Relaxed crystal structures

TmAgS2 (Pnma), relaxed in r2SCAN:
{"group": "Pnma", "cell": {"a": 13.247, "b": 3.988, "c": 6.649}, "sites": [["Ag", "4c", 0.0743, 0.25, 0.076], ["Tm", "4c", 0.3628, 0.25, 0.0106], ["S", "4c", 0.0368, 0.25, 0.7093], ["S", "4c", 0.2229, 0.25, 0.3045]]}

TmAuS2 (Pnma), relaxed in r2SCAN:
{"group": "Pnma", "cell": {"a": 12.715, "b": 4.028, "c": 7.184}, "sites": [["Au", "4c", 0.1015, 0.25, -0.0212], ["Tm", "4c", 0.3547, 0.25, -0.0159], ["S", "4c", 0.0498, 0.25, 0.6713], ["S", "4c", 0.2022, 0.25, 0.2478]]}

AgScS2 (Pnma), relaxed in r2SCAN:
{"group": "Pnma", "cell": {"a": 12.788, "b": 3.803, "c": 6.571}, "sites": [["Ag", "4c", 0.0807, 0.25, 0.0681], ["Sc", "4c", 0.3631, 0.25, 0.0085], ["S", "4c", 0.0372, 0.25, 0.7012], ["S", "4c", 0.2276, 0.25, 0.3121]]}

TmAgSe2 (Pnma), relaxed in r2SCAN:
{"group": "Pnma", "cell": {"a": 13.83, "b": 4.152, "c": 6.896}, "sites": [["Ag", "4c", 0.0647, 0.25, 0.0911], ["Tm", "4c", 0.3637, 0.25, 0.9989], ["Se", "4c", 0.04, 0.25, 0.7128], ["Se", "4c", 0.2235, 0.25, 0.2962]]}

SmAgS2 (Pnma), relaxed in r2SCAN:
{"group": "Pnma", "cell": {"a": 13.756, "b": 4.157, "c": 6.695}, "sites": [["Ag", "4c", 0.0654, 0.25, 0.0931], ["Sm", "4c", 0.3634, 0.25, 0.01], ["S", "4c", 0.0369, 0.25, 0.7202], ["S", "4c", 0.2179, 0.25, 0.2971]]}

TmAgS2 (P-421m), relaxed in r2SCAN:
{"group": "P-42_1m", "cell": {"a": 6.476, "c": 4.019}, "sites": [["Ag", "2a", 0, 0, 0], ["Tm", "2c", 0, 0.5, 0.2263], ["S", "4e", 0.2001, 0.7001, 0.7283]]}

TmAuS2 (R-3m), relaxed in r2SCAN:
{"group": "R-3m", "cell": {"a": 4.007, "c": 22.036}, "sites": [["Tm", "3a", 0, 0, 0], ["Au", "3b", 0, 0, 0.5], ["S", "6c", 0, 0, 0.3962]]}

TmAgSe2 (P-421m), relaxed in r2SCAN:
{"group": "P-42_1m", "cell": {"a": 6.71, "c": 4.211}, "sites": [["Ag", "2a", 0, 0, 0], ["Tm", "2c", 0, 0.5, 0.2124], ["Se", "4e", 0.2013, 0.7013, 0.7194]]}
